Relaxed structures: P4mm PbTiO3(100) on Fm-3m Na2O(110)

4 cells of PbTiO3(100) on 3 of Na2O(110), with [010] along [1-10]; the film is strained by −0.9% and −0.9% in the plane and +1.1% along its normal. The learned potential PET-MAD placed the film on the substrate, for up to three pairs of terminations. DFT then relaxed up to 6 Å on each side of the interface, with the rest of the substrate held and the rest of the film rigid, and the same atoms of each slab alone.

The interface (60 Na, 90 O, 20 Pb and 20 Ti atoms), relaxed in r2SCAN+rVV10:
190
Lattice="3.8615 0 0 0 16.383 0 0 0 50.4" pbc="T T F"
Na 0.003 1.464 6.705
Na 0.002 3.99 6.708
Na 0.003 6.925 6.705
Na 0.002 9.451 6.708
Na 0.003 12.386 6.705
Na 0.002 14.912 6.708
O 1.933 2.729 6.86
O 1.933 8.19 6.86
O 1.933 13.651 6.86
O 0 -0.001 8.596
O 0 5.46 8.596
O 0 10.921 8.596
Na 1.932 1.36 8.681
Na 1.931 4.098 8.679
Na 1.932 6.821 8.681
Na 1.931 9.559 8.679
Na 1.932 12.282 8.681
Na 1.931 15.02 8.679
Na 0 1.367 10.59
O 1.932 2.73 10.608
Na 0 4.093 10.591
Na 0 6.829 10.59
O 1.932 8.191 10.608
Na 0 9.554 10.591
Na 0 12.29 10.59
O 1.932 13.652 10.608
Na 0 15.015 10.591
O 0 0 12.51
Na 1.931 1.365 12.51
Na 1.931 4.096 12.51
O 0 5.461 12.51
Na 1.931 6.826 12.51
Na 1.931 9.557 12.51
O 0 10.922 12.51
Na 1.931 12.287 12.51
Na 1.931 15.018 12.51
Na 0 1.365 14.441
O 1.931 2.731 14.441
Na 0 4.096 14.441
Na 0 6.826 14.441
O 1.931 8.191 14.441
Na 0 9.557 14.441
Na 0 12.287 14.441
O 1.931 13.652 14.441
Na 0 15.018 14.441
O 0 0 16.372
Na 1.931 1.365 16.372
Na 1.931 4.096 16.372
O 0 5.461 16.372
Na 1.931 6.826 16.372
Na 1.931 9.557 16.372
O 0 10.922 16.372
Na 1.931 12.287 16.372
Na 1.931 15.018 16.372
Na 0 1.365 18.303
O 1.931 2.731 18.303
Na 0 4.096 18.303
Na 0 6.826 18.303
O 1.931 8.191 18.303
Na 0 9.557 18.303
Na 0 12.287 18.303
O 1.931 13.652 18.303
Na 0 15.018 18.303
Na 1.93 6.823 20.19
Na 1.931 9.595 20.195
O 0 10.938 20.193
Na 1.93 12.257 20.167
Na 1.931 15.036 20.157
Na 1.931 1.389 20.311
O 0 5.453 20.281
O 0 16.378 20.252
Na 1.93 4.078 20.368
Na 0 6.984 22
O 1.931 8.327 22.031
O 1.93 13.564 22.035
Na 0 14.866 21.959
Na 3.861 12.246 22.087
Na 0 9.607 22.235
Na 0 1.325 22.337
O 1.931 2.657 22.342
Na 3.861 4.107 22.496
Na 1.931 7.167 23.849
Na 1.931 14.853 23.802
O 0.001 15.829 24.041
O 0.001 6.108 24.101
O 0 11.072 24.072
Na 1.931 12.434 24.157
Na 1.93 9.54 24.48
Na 1.929 1.106 24.606
Na 1.931 4.698 24.856
O 0.001 8.61 25.555
O 0.001 13.186 25.811
Ti 0 6.858 25.9
Ti 0 11.394 25.915
Ti 3.861 15.502 25.91
O 1.932 2.77 26.038
O 1.932 15.215 26.01
O 1.932 6.664 26.099
O 1.931 11.085 26.086
O 0.001 0.896 26.196
O 0.001 4.667 26.282
Ti 3.86 2.902 26.47
Pb 1.93 13.508 27.883
Pb 1.93 9.39 27.954
O 0 10.929 27.976
O 0.001 15.062 28.023
Pb 1.931 5.315 28.107
O 0 6.854 28.073
O 0.001 2.686 28.234
Pb 1.929 0.92 28.294
O 0.001 0.648 30.026
Ti 0 7.184 29.987
O 0.001 8.96 29.984
O 1.931 10.916 29.97
Ti 0 11.22 29.959
O 0.001 13.01 29.981
O 1.931 15.002 29.988
Ti 3.861 15.224 30.012
O 1.931 2.695 30.089
Ti 3.861 3.082 30.135
O 0 4.831 30.084
O 1.932 6.859 30.065
Pb 1.929 1.153 31.999
O 0.001 2.718 31.998
Pb 1.929 5.248 31.999
O 0.001 6.814 31.998
Pb 1.929 9.344 31.999
O 0.001 10.91 31.998
Pb 1.929 13.44 31.999
O 0.001 15.005 31.998
O 0.001 0.701 33.967
O 1.933 2.704 33.965
Ti 0.001 3.041 33.966
O 0.001 4.797 33.967
O 1.933 6.8 33.965
Ti 0.001 7.137 33.966
O 0.001 8.893 33.967
O 1.933 10.895 33.965
Ti 0.001 11.232 33.966
O 0.001 12.988 33.967
O 1.933 14.991 33.965
Ti 0.001 15.328 33.966
Pb 1.929 1.153 35.936
O 0.001 2.718 35.935
Pb 1.929 5.248 35.936
O 0.001 6.814 35.935
Pb 1.929 9.344 35.936
O 0.001 10.91 35.935
Pb 1.929 13.44 35.936
O 0.001 15.005 35.935
O 0.001 0.701 37.905
O 1.933 2.704 37.903
Ti 0.001 3.041 37.903
O 0.001 4.797 37.905
O 1.933 6.8 37.903
Ti 0.001 7.137 37.903
O 0.001 8.893 37.905
O 1.933 10.895 37.903
Ti 0.001 11.232 37.903
O 0.001 12.988 37.905
O 1.933 14.991 37.903
Ti 0.001 15.328 37.903
Pb 1.936 1.148 39.833
Pb 1.936 5.244 39.833
Pb 1.936 9.34 39.833
Pb 1.936 13.436 39.833
O 3.861 2.718 39.85
O 3.861 6.814 39.85
O 3.861 10.909 39.85
O 3.861 15.005 39.85
O 1.931 2.684 41.836
O 1.931 6.779 41.836
O 1.931 10.875 41.836
O 1.931 14.971 41.836
O 3.859 0.726 41.855
Ti 0.004 3.045 41.864
O 3.859 4.821 41.855
Ti 0.004 7.14 41.864
O 3.859 8.917 41.855
Ti 0.004 11.236 41.864
O 3.859 13.013 41.855
Ti 0.004 15.332 41.864
Pb 1.939 1.307 43.722
O 0 2.7 43.724
Pb 1.939 5.403 43.722
O 0 6.795 43.724
Pb 1.939 9.499 43.722
O 0 10.891 43.724
Pb 1.939 13.595 43.722
O 0 14.987 43.724

The strained slab of P4mm PbTiO3(100) alone (60 O, 20 Pb and 20 Ti atoms), relaxed in r2SCAN+rVV10:
100
Lattice="3.8615 0 0 0 16.383 0 0 0 32" pbc="T T F"
O 1.935 2.733 7.155
O 1.935 10.924 7.155
O 0.005 13.017 7.25
O 0.005 0.626 7.338
O 0.004 4.826 7.25
O 1.935 6.834 7.256
O 0.005 8.818 7.338
O 1.935 15.025 7.256
Ti 0.001 3.074 7.367
Ti 3.857 7.01 7.418
Ti 0.001 11.265 7.367
Ti 3.856 15.2 7.418
Pb 1.93 1.001 8.882
Pb 1.931 9.194 8.882
O 0.003 2.818 9.177
O 0.002 6.804 9.244
O 0.003 11.01 9.177
O 0.002 14.994 9.245
Pb 1.929 5.116 9.254
Pb 1.929 13.307 9.254
O 0.001 0.716 11.192
O 1.932 2.735 11.196
Ti 0.001 2.989 11.2
O 0.002 4.776 11.174
O 1.932 6.801 11.19
Ti 0.001 7.151 11.223
O 0.002 8.908 11.191
O 1.932 10.926 11.196
Ti 0.002 11.18 11.2
O 0.002 12.968 11.173
O 1.932 14.992 11.19
Ti 0 15.342 11.223
Pb 1.931 1.141 13.145
O 0.002 2.706 13.144
Pb 1.931 5.236 13.145
O 0.002 6.802 13.144
Pb 1.931 9.332 13.145
O 0.002 10.898 13.144
Pb 1.931 13.428 13.145
O 0.002 14.993 13.144
O 0.002 0.689 15.113
O 1.934 2.692 15.111
Ti 0.003 3.029 15.112
O 0.002 4.785 15.113
O 1.934 6.788 15.111
Ti 0.003 7.125 15.112
O 0.002 8.881 15.113
O 1.934 10.883 15.111
Ti 0.003 11.22 15.112
O 0.002 12.976 15.113
O 1.934 14.979 15.111
Ti 0.003 15.316 15.112
Pb 1.931 1.141 17.082
O 0.002 2.706 17.081
Pb 1.931 5.236 17.082
O 0.002 6.802 17.081
Pb 1.931 9.332 17.082
O 0.002 10.898 17.081
Pb 1.931 13.428 17.082
O 0.002 14.993 17.081
O 1.934 2.692 19.049
Ti 0.003 3.029 19.049
O 1.934 6.788 19.049
Ti 0.003 7.125 19.049
O 1.934 10.883 19.049
Ti 0.003 11.22 19.049
O 1.934 14.979 19.049
Ti 0.003 15.316 19.049
O 0.002 0.689 19.051
O 0.002 4.785 19.051
O 0.002 8.881 19.051
O 0.002 12.976 19.051
Pb 1.937 1.136 20.979
O 0.001 2.706 20.997
Pb 1.937 5.232 20.979
O 0.001 6.802 20.997
Pb 1.937 9.328 20.979
O 0.001 10.897 20.997
Pb 1.937 13.424 20.979
O 0.001 14.993 20.997
O 3.86 0.714 23.002
O 1.932 2.672 22.982
Ti 0.005 3.033 23.011
O 3.86 4.809 23.002
O 1.932 6.767 22.982
Ti 0.005 7.128 23.011
O 3.86 8.905 23.002
O 1.932 10.863 22.982
Ti 0.005 11.224 23.011
O 3.86 13.001 23.002
O 1.932 14.959 22.982
Ti 0.005 15.32 23.011
Pb 1.94 1.295 24.868
O 0.001 2.688 24.87
Pb 1.94 5.391 24.868
O 0.001 6.783 24.87
Pb 1.94 9.487 24.868
O 0.001 10.879 24.87
Pb 1.94 13.582 24.868
O 0.001 14.975 24.87

The interface (60 Na, 90 O, 20 Pb and 20 Ti atoms), relaxed in r2SCAN+rVV10:
190
Lattice="3.8615 0 0 0 16.383 0 0 0 50.4" pbc="T T F"
Na 0.003 1.464 6.533
Na 0.002 3.99 6.536
Na 0.003 6.925 6.533
Na 0.002 9.451 6.536
Na 0.003 12.386 6.533
Na 0.002 14.912 6.536
O 1.933 2.729 6.688
O 1.933 8.19 6.688
O 1.933 13.651 6.688
O 0 -0.001 8.424
O 0 5.46 8.424
O 0 10.921 8.424
Na 1.932 1.36 8.51
Na 1.931 4.098 8.508
Na 1.932 6.821 8.51
Na 1.931 9.559 8.508
Na 1.932 12.282 8.51
Na 1.931 15.02 8.508
Na 0 1.367 10.419
O 1.932 2.73 10.437
Na 0 4.093 10.42
Na 0 6.829 10.419
O 1.932 8.191 10.437
Na 0 9.554 10.42
Na 0 12.29 10.419
O 1.932 13.652 10.437
Na 0 15.015 10.42
O 0 0 12.339
Na 1.931 1.365 12.339
Na 1.931 4.096 12.339
O 0 5.461 12.339
Na 1.931 6.826 12.339
Na 1.931 9.557 12.339
O 0 10.922 12.339
Na 1.931 12.287 12.339
Na 1.931 15.018 12.339
Na 0 1.365 14.27
O 1.931 2.731 14.27
Na 0 4.096 14.27
Na 0 6.826 14.27
O 1.931 8.191 14.27
Na 0 9.557 14.27
Na 0 12.287 14.27
O 1.931 13.652 14.27
Na 0 15.018 14.27
O 0 0 16.2
Na 1.931 1.365 16.2
Na 1.931 4.096 16.2
O 0 5.461 16.2
Na 1.931 6.826 16.2
Na 1.931 9.557 16.2
O 0 10.922 16.2
Na 1.931 12.287 16.2
Na 1.931 15.018 16.2
Na 0 1.365 18.131
O 1.931 2.731 18.131
Na 0 4.096 18.131
Na 0 6.826 18.131
O 1.931 8.191 18.131
Na 0 9.557 18.131
Na 0 12.287 18.131
O 1.931 13.652 18.131
Na 0 15.018 18.131
Na 1.932 1.357 20.046
O 3.861 5.46 20.025
Na 1.93 6.804 20.033
Na 1.929 9.573 20.011
Na 1.929 4.101 20.05
O 3.86 10.935 20.057
Na 1.929 12.305 20.122
Na 1.93 15.012 20.111
O 0 16.366 20.063
Na 3.859 9.476 21.848
Na 3.858 1.424 21.912
O 1.928 8.148 21.937
O 1.929 2.767 21.966
Na 3.861 4.1 21.969
Na 3.86 6.794 21.952
Na 3.857 12.288 22.098
Na 3.859 15.035 22.088
O 1.928 13.653 22.165
Na 1.928 9.582 23.662
O 3.857 0.208 23.826
O 3.859 5.442 23.801
O 3.859 10.728 23.786
Na 1.926 1.465 23.85
Na 1.928 6.762 23.954
Na 1.929 4.042 24.053
Na 1.926 15.213 24.08
Na 1.926 12.089 24.194
O 1.928 2.534 26.043
Pb 3.859 9.628 25.97
Pb 3.857 0.927 26.208
Pb 3.859 5.299 26.197
O 1.928 6.782 26.202
O 1.929 10.893 26.179
O 1.928 14.867 26.277
Pb 3.852 13.387 26.488
Ti 1.927 2.95 27.999
O 1.928 0.632 28.14
O 3.858 2.65 28.097
O 1.928 4.723 28.085
Ti 1.927 7.145 28.074
O 1.928 8.926 28.148
O 3.859 10.89 28.06
O 1.93 12.916 28.111
O 3.859 6.824 28.174
Ti 1.927 11.093 28.156
O 3.859 14.88 28.181
Ti 1.927 15.252 28.182
Pb 3.858 5.166 30.037
Pb 3.858 1.147 30.088
O 1.928 2.667 30.075
O 1.928 6.783 30.094
Pb 3.858 9.17 30.106
O 1.928 10.859 30.095
O 1.928 14.902 30.114
Pb 3.857 13.316 30.19
O 1.927 0.627 32.048
O 3.859 2.63 32.046
Ti 1.927 2.967 32.047
O 1.927 4.723 32.048
O 3.859 6.726 32.046
Ti 1.927 7.063 32.047
O 1.927 8.819 32.048
O 3.859 10.822 32.046
Ti 1.927 11.159 32.047
O 1.927 12.915 32.048
O 3.859 14.918 32.046
Ti 1.927 15.255 32.047
Pb 3.856 1.079 34.017
O 1.927 2.644 34.016
Pb 3.856 5.175 34.017
O 1.927 6.74 34.016
Pb 3.856 9.271 34.017
O 1.927 10.836 34.016
Pb 3.856 13.366 34.017
O 1.927 14.932 34.016
O 1.927 0.627 35.986
O 3.859 2.63 35.983
Ti 1.927 2.967 35.984
O 1.927 4.723 35.986
O 3.859 6.726 35.983
Ti 1.927 7.063 35.984
O 1.927 8.819 35.986
O 3.859 10.822 35.983
Ti 1.927 11.159 35.984
O 1.927 12.915 35.986
O 3.859 14.918 35.983
Ti 1.927 15.255 35.984
Pb 3.856 1.079 37.955
O 1.927 2.644 37.953
Pb 3.856 5.175 37.955
O 1.927 6.74 37.953
Pb 3.856 9.271 37.955
O 1.927 10.836 37.953
Pb 3.856 13.366 37.955
O 1.927 14.932 37.953
O 1.926 0.636 39.908
O 3.859 2.651 39.901
Ti 1.92 2.965 39.881
O 1.926 4.732 39.908
O 3.859 6.747 39.901
Ti 1.92 7.06 39.881
O 1.926 8.827 39.908
O 3.859 10.842 39.901
Ti 1.92 11.156 39.881
O 1.926 12.923 39.908
O 3.859 14.938 39.901
Ti 1.92 15.252 39.881
O 1.928 2.698 41.876
O 1.928 6.794 41.876
O 1.928 10.889 41.876
O 1.928 14.985 41.876
Pb 3.852 0.986 42.014
Pb 3.852 5.082 42.014
Pb 3.852 9.178 42.014
Pb 3.852 13.274 42.014
Ti 1.923 2.953 43.697
Ti 1.923 7.049 43.697
Ti 1.923 11.145 43.697
Ti 1.923 15.24 43.697
O 1.931 0.63 43.778
O 1.931 4.726 43.778
O 1.931 8.822 43.778
O 1.931 12.917 43.778
O 0 2.688 43.898
O 0 6.784 43.898
O 0 10.88 43.898
O 0 14.975 43.898

The strained slab of P4mm PbTiO3(100) alone (60 O, 20 Pb and 20 Ti atoms), relaxed in r2SCAN+rVV10:
100
Lattice="3.8615 0 0 0 16.383 0 0 0 30.72" pbc="T T F"
Pb 3.859 1.229 6.529
O 1.928 2.633 6.521
Pb 3.859 5.325 6.529
O 1.928 6.729 6.521
Pb 3.859 9.421 6.529
O 1.928 10.825 6.521
Pb 3.859 13.516 6.529
O 1.928 14.921 6.521
O 1.928 0.655 8.385
O 3.859 2.61 8.416
Ti 1.928 2.965 8.381
O 1.928 4.751 8.385
O 3.859 6.706 8.416
Ti 1.928 7.061 8.381
O 1.928 8.846 8.385
O 3.859 10.801 8.416
Ti 1.928 11.157 8.381
O 1.928 12.942 8.385
O 3.859 14.897 8.416
Ti 1.928 15.253 8.381
Pb 3.859 1.069 10.418
O 1.928 2.647 10.397
Pb 3.859 5.165 10.418
O 1.928 6.743 10.397
Pb 3.859 9.261 10.418
O 1.928 10.839 10.397
Pb 3.859 13.356 10.418
O 1.928 14.935 10.397
O 1.928 0.624 12.347
O 3.859 2.627 12.345
Ti 1.928 2.964 12.346
O 1.928 4.72 12.347
O 3.859 6.723 12.345
Ti 1.928 7.06 12.346
O 1.928 8.816 12.347
O 3.859 10.818 12.345
Ti 1.928 11.155 12.346
O 1.928 12.911 12.347
O 3.859 14.914 12.345
Ti 1.928 15.251 12.346
Pb 3.856 1.076 14.316
O 1.928 2.641 14.315
Pb 3.856 5.171 14.316
O 1.928 6.737 14.315
Pb 3.856 9.267 14.316
O 1.928 10.833 14.315
Pb 3.856 13.363 14.316
O 1.928 14.928 14.315
O 1.928 0.624 16.284
O 3.859 2.627 16.282
Ti 1.928 2.964 16.283
O 1.928 4.72 16.284
O 3.859 6.723 16.282
Ti 1.928 7.06 16.283
O 1.928 8.816 16.284
O 3.859 10.818 16.282
Ti 1.928 11.155 16.283
O 1.928 12.911 16.284
O 3.859 14.914 16.282
Ti 1.928 15.251 16.283
Pb 3.856 1.076 18.253
O 1.928 2.641 18.252
Pb 3.856 5.171 18.253
O 1.928 6.737 18.252
Pb 3.856 9.267 18.253
O 1.928 10.833 18.252
Pb 3.856 13.363 18.253
O 1.928 14.928 18.252
O 1.927 0.633 20.206
O 3.86 2.647 20.2
Ti 1.921 2.961 20.18
O 1.927 4.728 20.206
O 3.86 6.743 20.2
Ti 1.921 7.057 20.18
O 1.927 8.824 20.206
O 3.86 10.839 20.2
Ti 1.921 11.153 20.18
O 1.927 12.92 20.206
O 3.86 14.935 20.2
Ti 1.921 15.249 20.18
O 1.929 2.695 22.175
O 1.929 6.79 22.175
O 1.929 10.886 22.175
O 1.929 14.982 22.175
Pb 3.852 0.983 22.313
Pb 3.852 5.079 22.313
Pb 3.852 9.175 22.313
Pb 3.852 13.27 22.313
Ti 1.924 2.95 23.995
Ti 1.924 7.045 23.995
Ti 1.924 11.141 23.995
Ti 1.924 15.237 23.995
O 1.931 0.627 24.077
O 1.931 4.722 24.077
O 1.931 8.818 24.077
O 1.931 12.914 24.077
O 0.001 2.685 24.196
O 0.001 6.78 24.196
O 0.001 10.876 24.196
O 0.001 14.972 24.196
